Relaxed structures: amorphous Nb75Ge25 oxide

A learned potential made each cell by melting and quenching, and DFT then relaxed it at 0 K.

A cell of the glass, with its volume free (Ge7Nb22O69), relaxed in r2SCAN+rVV10:
98
Lattice="11.6654 0 0 0 11.6654 0 0 0 11.6654" pbc="T T T"
O 4.895 2.162 0.011
O 4.428 5.577 0.033
Nb 1.335 4.752 0.133
O 1.676 9.097 0.364
O 10.545 9.36 0.455
O 1.42 6.518 0.676
O 9.689 6.18 0.856
O 11.589 4.062 1.09
O 9.144 11.535 1.444
Nb 7.779 6.763 1.537
O 2.693 4.341 1.64
O 4.555 0.182 1.651
O 9.167 3.108 1.734
Ge 1.996 7.954 1.676
Nb 5.444 2.104 1.813
O 5.792 3.955 1.783
O 8.296 8.541 1.837
Nb 4.27 5.173 1.933
Nb 10.037 4.833 2.025
O 5.898 6.949 2.026
Nb 9.716 9.902 2.045
O 3.441 7.018 2.228
O 7.082 1.4 2.298
O 3.095 9.298 2.609
Nb 9.064 1.498 2.673
O 11.016 1.48 2.814
O 8.281 5.512 2.809
O 11.454 10.391 2.806
O 2.067 0.239 2.918
O 0.728 7.828 2.859
Nb 3.771 11.07 3.037
O 4.05 2.369 3.082
O 5.462 9.795 3.151
Nb 4.833 8.116 3.255
Ge 0.413 0.261 3.442
O 11.028 5.507 3.474
O 4.308 5.02 3.854
O 10.068 8.576 3.875
O 9.153 11.03 3.894
O 8.796 2.23 4.355
Nb 11.48 7.159 4.371
O 6.097 7.366 4.538
O 4.694 0.216 4.624
O 5.996 3.209 4.652
Nb 3.848 3.324 4.758
O 2.417 1.756 5.021
O 3.802 8.083 4.989
Nb 10.337 10.142 5.039
O 11.593 11.629 5.134
O 1.485 6.794 5.27
O 2.36 4.321 5.435
O 2.608 10.448 5.443
O 0.353 8.972 5.523
Nb 7.45 2.893 5.64
O 10.261 6.687 5.781
O 6.677 10.034 5.808
Ge 5.91 11.576 5.924
O 7.224 1.005 6.02
O 8.511 4.481 5.972
Nb 2.139 8.638 6.121
Nb 3.057 0.537 6.231
Nb 5.211 7.032 6.158
O 4.236 2.527 6.449
O 5.224 5.234 6.546
O 9.356 9.662 6.553
Ge 8.952 5.981 6.686
O 7.568 7.069 6.829
Nb 1.979 5.429 6.924
O 3.348 7.113 7.138
Nb 7.572 9.066 7.185
O 4.678 11.618 7.173
O 6.7 3.126 7.425
O 5.5 8.357 7.444
O 0.422 4.754 7.614
O 0.934 7.173 7.667
O 2.015 0.432 7.796
O 2.437 9.41 7.826
Nb 5.041 3.751 8.025
O 3.203 4.611 8.044
O 9.623 5.97 8.325
Nb 11.424 6.279 8.831
O 7.552 9.736 8.751
Nb 3.865 8.165 8.99
O 4.374 2.331 9.073
Nb 2.265 10.953 9.337
O 5.78 4.824 9.384
O 2.714 7.17 9.802
O 5.428 7.562 9.913
O 3.703 9.893 9.882
O 0.614 10.354 9.943
O 11.29 7.772 10.018
O 0.345 5.159 10.214
O 2.663 0.673 10.52
Ge 3.543 2.195 10.584
Ge 5.728 6.023 10.651
O 2.349 3.401 10.866
Ge 0.219 9.018 11.056
O 7.258 6.124 11.488

A cell of the glass, with its volume free (Ge8Nb22O71), relaxed in r2SCAN+rVV10:
101
Lattice="11.4962 0 0 0 11.4962 0 0 0 11.4962" pbc="T T T"
O 6.365 5.337 0.042
O 7.901 3.48 0.099
O 9.737 5.954 0.094
Nb 2.178 3.808 0.302
O 7.861 7.963 0.397
O 2.829 9.486 0.479
Nb 8.081 5.288 1.004
Ge 4.251 10.404 0.951
O 0.337 2.917 1.135
Nb 9.884 8.038 1.122
O 0.888 0.185 1.193
O 5.419 2.772 1.349
O 5.574 9.351 1.464
O 0.196 8.115 1.712
O 3.736 0.373 1.78
O 8.219 1.447 1.793
O 2.753 3.734 2.052
O 9.34 9.428 2.24
O 9.08 6.7 2.34
O 8.799 4.174 2.386
O 6.805 5.931 2.399
Ge 4.885 1.564 2.465
Ge 0.27 2.834 2.88
Ge 1.219 11.482 2.877
Ge 8.692 2.561 3.023
O 6.163 0.593 3.1
Ge 1.115 8.49 3.169
O 2.093 9.987 3.16
O 2.193 7.152 3.317
O 1.518 1.62 3.483
O 10.296 2.257 3.621
O 11.145 11.112 3.597
O 0.937 4.148 3.825
Nb 7.684 6.768 3.819
O 4.189 2.307 3.903
Nb 2.855 3.625 4.149
Nb 9.727 10.019 4.074
O 8.433 11.353 4.175
O 7.532 2.463 4.335
O 3.782 5.244 4.253
O 6.413 8.04 4.296
O 9.042 8.082 4.465
O 11.456 8.61 4.475
Ge 2.981 6.716 4.815
Nb 6.697 0.325 4.945
O 5.161 10.693 4.901
O 7.81 5.339 5.03
O 3.862 8.119 5.311
O 10.948 5.893 5.749
Nb 5.46 8.983 5.75
Nb 7.116 3.715 5.845
O 2.231 3.561 5.936
Nb 10.338 7.637 6.024
O 9.756 9.879 6.028
O 5.467 4.064 6.133
O 1.992 6.247 6.139
O 7.241 10.298 6.161
O 6.498 1.55 6.42
Nb 0.804 4.765 6.59
O 10.922 3.348 6.762
O 8.828 7.203 6.98
O 6.133 7.641 7.006
O 9.25 0.997 7.13
O 11.351 8.357 7.398
O 4.894 9.857 7.383
O 7.965 3.327 7.491
Nb 8.757 10.715 7.516
Nb 10.024 2.495 8.175
O 0.74 5.106 8.373
Nb 7.445 7.62 8.356
O 4.921 1.069 8.53
Nb 6.718 1.94 8.492
O 10.491 10.706 8.48
O 7.117 11.355 8.564
O 8.76 9.111 8.692
Nb 5.091 10.774 8.96
O 11.343 1.749 9.171
O 5.938 3.527 9.178
Nb 10.925 9.037 9.205
O 7.479 6.168 9.265
O 10.411 7.038 9.275
O 3.257 10.335 9.284
O 8.497 1.869 9.447
O 9.953 4.117 9.36
O 6.293 8.941 9.663
O 1.192 8.372 9.788
Nb 10.963 5.492 9.998
O 0.746 10.855 10.279
Ge 2.108 9.709 10.391
O 6.384 1.654 10.65
O 1.952 2.171 10.847
O 3.877 4.078 11.018
O 10.206 8.946 11.008
O 5.174 10.828 10.99
Nb 0.4 1.074 11.077
Nb 5.761 3.623 11.1
O 1.037 5.174 11.144
O 10.079 1.248 11.39
Nb 8.164 1.421 11.412
O 7.87 10.948 11.433
Nb 6.828 9.412 11.451

A cell of the glass, with its volume free (Ge7Nb22O69), relaxed in r2SCAN+rVV10:
98
Lattice="11.5625 0 0 0 11.5625 0 0 0 11.5625" pbc="T T T"
O 9.383 2.341 0.049
O 0.282 3.122 0.237
O 6.007 7.572 0.35
Nb 10.089 4.056 0.555
O 11.434 5.558 0.599
O 2.228 6.558 0.821
O 4.408 1.831 0.885
Nb 1.63 4.633 0.901
Nb 4.992 3.392 1.262
O 6.941 2.709 1.389
O 0.495 8.117 1.649
O 6.805 5.234 1.658
O 3.284 4.277 1.928
Ge 6.255 6.871 1.92
O 9.311 4.03 2.259
Ge 1.973 7.503 2.373
O 0.753 3.954 2.587
O 4.766 6.634 2.834
O 7.385 7.766 2.913
Nb 7.558 4.129 3.087
O 2.684 8.933 3.114
O 5.371 3.882 3.27
O 2.312 6.234 3.516
Nb 3.938 5.164 3.81
O 0.551 10.812 3.945
O 7.771 5.52 4.211
O 10.011 0.86 4.426
O 7.646 2.673 4.367
Nb 0.629 4.012 4.431
Nb 1.796 9.709 4.625
O 1.126 1.972 4.839
O 10.354 3.451 4.849
O 0.074 5.71 4.773
Nb 7.904 7.549 4.785
O 2.578 4.167 4.958
O 7.352 9.368 5.116
O 9.643 7.551 5.208
O 0.909 8.27 5.311
O 3.082 10.928 5.315
Nb 0.034 0.629 5.393
O 4.802 5.528 5.428
Nb 9.078 2.218 5.502
O 5.656 11.535 5.806
O 3.792 2.149 6.221
Ge 4.053 0.42 6.302
O 8.339 0.502 6.269
O 6.988 6.897 6.353
Nb 11.35 6.907 6.376
Nb 7.211 10.707 6.471
O 0.664 10.721 6.62
O 10.782 1.653 6.771
O 0.79 3.749 6.811
Nb 2.674 3.465 7.039
Nb 5.57 5.958 7.141
O 1.458 6.35 7.067
O 8.898 3.175 7.216
O 10.457 5.452 7.196
O 8.346 9.43 7.496
O 6.036 4.108 7.598
O 4.372 7.284 7.563
Nb 10.636 3.596 7.832
O 10.96 8.208 7.754
O 3.53 4.88 7.939
O 3.913 0.014 7.962
O 2.158 8.672 8.208
O 6.63 11.158 8.36
Nb 2.607 6.888 8.54
Nb 0.764 10.005 8.451
O 2.334 2.444 8.561
O 8.541 7 8.846
Nb 9.308 8.857 8.923
O 10.583 10.288 9.145
O 11.437 2.466 9.159
O 1.745 11.326 9.154
O 6.027 5.909 9.261
Nb 5.741 3.745 9.449
O 4.735 2.196 9.45
O 10.338 4.59 9.592
O 5.757 8.801 9.616
Nb 3.479 0.676 9.707
O 1.231 6.54 9.82
Ge 9.431 6.045 9.973
Nb 6.476 10.512 10.042
O 7.309 2.998 10.071
Ge 1.238 2.662 10.238
O 3.695 6.981 10.169
O 8.169 9.601 10.243
Ge 5.394 7.231 10.291
O 0.926 9.104 10.493
O 10.273 7.527 10.586
O 4.605 11.075 10.574
O 2.215 4.121 10.761
O 2.229 1.408 10.953
O 7.157 0.388 11.188
O 5.075 4.338 11.173
Nb 0.525 7.581 11.304
O 8.781 5.271 11.428
Ge 7.686 1.989 11.509

A cell of the glass, with its volume free (Ge7Nb22O69), relaxed in r2SCAN+rVV10:
98
Lattice="11.5877 0 0 0 11.5877 0 0 0 11.5877" pbc="T T T"
O 1.782 2.015 0.143
O 6.508 4.947 0.096
Nb 1.493 9.092 0.19
O 10.554 2.74 0.276
O 9.293 5.44 0.355
O 3.97 6.008 0.816
O 8.657 7.911 0.905
O 11.308 9.433 1.063
O 0.409 4.877 1.244
Nb 6.98 9.106 1.247
O 3.662 0.668 1.325
O 4.746 3.443 1.514
Nb 2.241 5.769 1.547
Ge 10.387 5.468 1.686
Ge 9.889 2.553 1.852
O 2.284 9.844 1.872
O 5.294 10.041 1.91
Nb 9.992 8.745 2.135
O 8.204 2.363 2.271
O 8.391 9.896 2.344
Nb 3.75 10.825 2.438
O 10.616 6.954 2.529
O 6.375 7.814 2.543
O 2.659 4.367 2.617
O 10.935 1.457 2.7
O 9.953 4.122 2.765
O 7.659 5.525 3.025
O 2.382 7.012 2.98
Ge 4.414 3.893 3.184
Nb 7.815 3.764 3.6
O 6.086 3.317 3.814
O 4.73 5.564 3.798
O 10.436 9.301 3.876
Nb 6.79 6.973 4.168
O 3.669 2.671 4.271
O 3.935 11.195 4.345
O 1.633 0.772 4.479
Nb 11.426 1.185 4.502
Nb 3.527 6.967 4.614
O 8.096 8.214 4.614
O 5.235 7.729 4.981
O 10.139 -0.001 5.121
O 2.861 8.748 5.121
Nb 9.019 9.937 5.08
O 8.726 3.338 5.193
O 7.397 10.941 5.238
Nb 3.194 1.492 5.584
O 11.442 2.65 5.55
O 7.276 5.749 5.629
Ge 3.669 10.095 5.825
O 3.069 6.099 6.117
O 4.906 1.11 6.382
O 5.211 10.059 6.595
O 2.581 11.249 6.63
Nb 6.42 0.022 6.741
O 2.171 2.438 6.779
O 9.342 9.517 6.781
O 7.627 1.494 6.9
Ge 8.56 2.935 6.9
O 4.566 3.875 6.994
O 9.046 6.991 7.388
Nb 7.424 5.988 7.525
O 0.311 0.629 7.609
Nb 0.36 2.42 7.612
O 5.619 6.489 7.638
O 10.085 2.839 7.727
O 7.702 4.16 7.802
Nb 4.028 5.281 7.823
O 0.161 9.63 7.793
Nb 10.276 8.302 8.164
O 2.983 9.506 8.348
O 2.081 4.894 8.35
Nb 1.524 10.719 8.379
O 6.873 11.138 8.518
O 0.219 7.156 8.652
O 3.17 6.997 9.305
O 0.686 2.7 9.42
O 5.514 8.91 9.357
O 2.339 0.529 9.51
O 7.745 6.304 9.535
O 4.699 4.925 9.625
Nb 1.354 6.055 9.617
Ge 3.83 8.567 9.586
O 9.576 8.718 9.669
Ge 6.104 10.464 9.934
O 11.551 4.981 10.189
O 1.024 9.972 10.25
O 4.803 11.512 10.44
O 4.27 2.656 10.628
Nb 3.408 1.12 10.959
Nb 0.675 3.414 11.203
O 2.303 4.635 11.224
O 3.345 9.099 11.195
Nb 7.695 6.38 11.329
O 7.117 10.321 11.336
Nb 4.679 4.48 11.442
O 1.348 7.224 11.567
O 6.404 7.741 11.569

A cell of the glass, with its volume free (Ge8Nb22O71), relaxed in r2SCAN+rVV10:
101
Lattice="11.475 0 0 0 11.475 0 0 0 11.475" pbc="T T T"
O 6.745 9.105 0.023
Nb 11.337 9.47 0.031
Nb 5.91 1.244 0.494
O 9.553 9.962 0.741
Nb 10.5 2.851 0.891
Nb 8.053 6.122 0.854
O 11.377 1.144 1.04
O 2.104 7.824 0.972
O 9.315 4.584 1.123
O 7.164 11.472 1.155
O 11.051 8.01 1.548
Nb 7.917 9.732 1.501
O 0.888 10.147 1.596
O 8.16 7.708 1.726
O 5.075 1.998 2.084
O 9.054 2.297 2.078
O 0.138 3.513 2.268
O 7.201 5.164 2.305
Ge 0.361 0.154 2.405
Nb 1.028 7.942 2.662
Nb 8.452 3.864 2.952
O 1.723 0.814 3.232
O 2.995 8.078 3.349
O 0.971 6.163 3.371
O 7.933 9.916 3.364
O 10.448 0.053 3.468
Nb 5.535 2.031 3.881
Nb 0.462 4.437 3.92
O 9.877 4.521 3.895
O 5.386 9.481 3.9
O 6.327 0.426 4.093
O 7.215 2.96 4.071
O 0.672 9.049 4.117
O 1.865 3.27 4.207
O 5.391 6.653 4.423
O 4.82 3.87 4.532
Nb 4.232 8.167 4.648
O 4.005 1.407 4.922
Nb 2.158 1.402 4.998
Nb 6.831 10.165 4.998
Ge 10.193 0.24 5.199
O 8.506 0.324 5.607
O 11.294 1.667 5.594
Nb 5.204 5.206 5.669
O 1.766 11.197 5.707
O 0.251 4.464 5.833
O 8.009 8.944 5.92
O 10.729 10.253 5.994
O 3.63 6.517 6.102
O 3.065 9.018 6.06
Nb 0.958 9.394 6.053
O 7.024 5.059 6.159
O 9.384 3.451 6.342
O 0.939 7.436 6.338
O 5.521 8.828 6.262
O 6.355 11.224 6.611
O 2.15 2.403 6.732
Ge 11.049 3.106 6.711
Ge 7.976 3.983 7.174
Ge 2.187 6.563 7.18
O 4.627 4.238 7.285
O 7.189 2.48 7.485
Nb 7.713 0.595 7.618
Ge 8.507 8.831 7.595
O 9.92 7.792 7.71
Nb 4.386 8.737 7.729
O 2.077 4.96 7.837
O 9.696 1.117 7.929
O 0.944 9.748 7.929
Nb 3.387 3.013 7.963
O 8.572 10.417 8.224
O 4.402 1.512 8.312
O 11.461 3.004 8.427
O 5.258 7.265 8.433
O 3.5 10.57 8.449
O 8.463 5.016 8.52
O 2.697 7.737 8.467
O 11.22 5.67 8.86
O 7.746 7.858 8.935
Nb 9.566 6.448 9.036
O 5.603 9.703 8.984
O 1.296 0.864 9.15
Ge 1.826 10.691 9.071
Ge 4.993 0.017 9.18
O 6.706 0.54 9.224
Nb 10.811 1.115 9.377
O 2.617 3.292 9.662
Nb 1.106 4.494 9.654
Nb 6.12 7.961 10.148
O 10.861 10.849 10.183
O 0.194 8.048 10.422
O 2.033 5.932 10.458
O 9.867 2.078 10.619
O 1.906 9.82 10.602
Nb 2.378 7.776 10.65
O 4.244 7.997 10.706
O 4.607 0.354 10.869
O 9.296 6.606 10.853
O 0.161 3.894 11.102
O 6.61 6.378 11.106
O 6.704 2.599 11.273

A cell of the glass, with its volume free (Ge7Nb22O69), relaxed in r2SCAN+rVV10:
98
Lattice="11.2232 0 0 0 11.2232 0 0 0 11.2232" pbc="T T T"
Nb 9.034 3.703 0.268
O 2.521 7.203 0.296
Ge 5.615 8.412 0.268
Nb 5.743 2.366 0.496
O 0.232 9.587 0.483
Nb 3.638 5.677 0.603
O 0.455 1.192 0.746
O 10.377 7.069 0.707
Nb 2.053 9.008 0.732
Nb 1.139 2.952 1.039
O 5.417 4.605 1.034
O 4.226 9.168 1.025
O 2.394 4.564 1.24
O 6.755 7.451 1.161
O 4.66 0.689 1.287
O 10.855 3.881 1.255
O 9.027 2.143 1.519
O 8.099 4.996 1.57
Nb 6.54 5.763 2.139
O 6.523 2.106 2.171
O 2.274 10.302 2.155
O 4.423 6.494 2.334
O 1.136 7.98 2.344
Nb 4.216 10.701 2.525
Nb 10.345 7.409 2.65
O 1.892 2.37 2.673
O 8.642 8.281 2.775
Nb 8.245 1.444 3.029
O 5.836 9.883 3.038
O 8.139 10.849 3.065
O 10.29 5.888 3.449
O 3.43 8.773 3.63
Ge 7.383 9.179 3.579
O 6.383 4.789 3.777
O 6.427 7.423 3.753
O 3.688 0.614 3.986
O 10.039 1.63 3.952
Nb 1.39 9.095 3.969
Nb 4.571 7.408 4.133
Ge 2.553 1.948 4.228
O 10.847 8.581 4.185
O 0.978 10.841 4.433
O 7.599 2.267 4.627
O 3.439 3.368 4.754
Ge 7.095 3.86 5.082
O 3.882 6.017 5.2
Nb 10.922 0.794 5.306
O 7.426 9.444 5.365
O 1.348 1.858 5.471
O 1.81 8.219 5.602
O 9.71 10.594 5.622
O 4.975 8.634 5.655
O 8.365 4.762 5.789
O 8.953 7.434 5.844
O 5.724 3.489 6.112
Nb 4.083 4.379 6.182
Ge 9.105 9.115 6.372
O 0.179 6.347 6.682
Nb 9.577 5.885 6.778
Nb 6.052 9.389 6.946
O 10.537 1.426 7.089
Nb 1.046 7.999 7.338
O 10.635 8.894 7.321
O 5.715 11.201 7.411
O 5.148 5.57 7.543
O 2.901 3.893 7.562
O 10.086 4.077 7.733
O 7.656 2.731 7.824
O 7.884 9.301 7.757
O 1.919 9.743 7.77
O 2.751 7.077 7.988
Nb 9.51 2.452 8.258
O 5.344 8.317 8.287
O 9.04 6.52 8.396
Nb 6.366 1.486 8.462
O 4.957 2.625 8.579
O 8.243 0.463 8.7
Nb 4.329 6.647 8.728
O 2.621 1.201 8.81
Ge 1.795 10.888 9.041
Nb 3.057 2.988 9.316
O 0.487 7.308 9.301
O 0.104 0.02 9.43
Nb 8.151 10.162 9.823
O 3.633 5.088 9.927
O 9.228 8.674 9.95
O 9.771 2.475 10.109
Nb 10.116 6.972 10.088
O 6.219 1.068 10.31
O 1.503 3.221 10.327
O 9.564 5.117 10.418
O 2.5 10.042 10.422
O 4.958 7.064 10.582
O 6.518 9.596 10.556
O 7.246 3.29 10.939
O 3.99 2.695 11.011
Ge 10.876 11.142 11.131
O 9.124 11.02 11.2
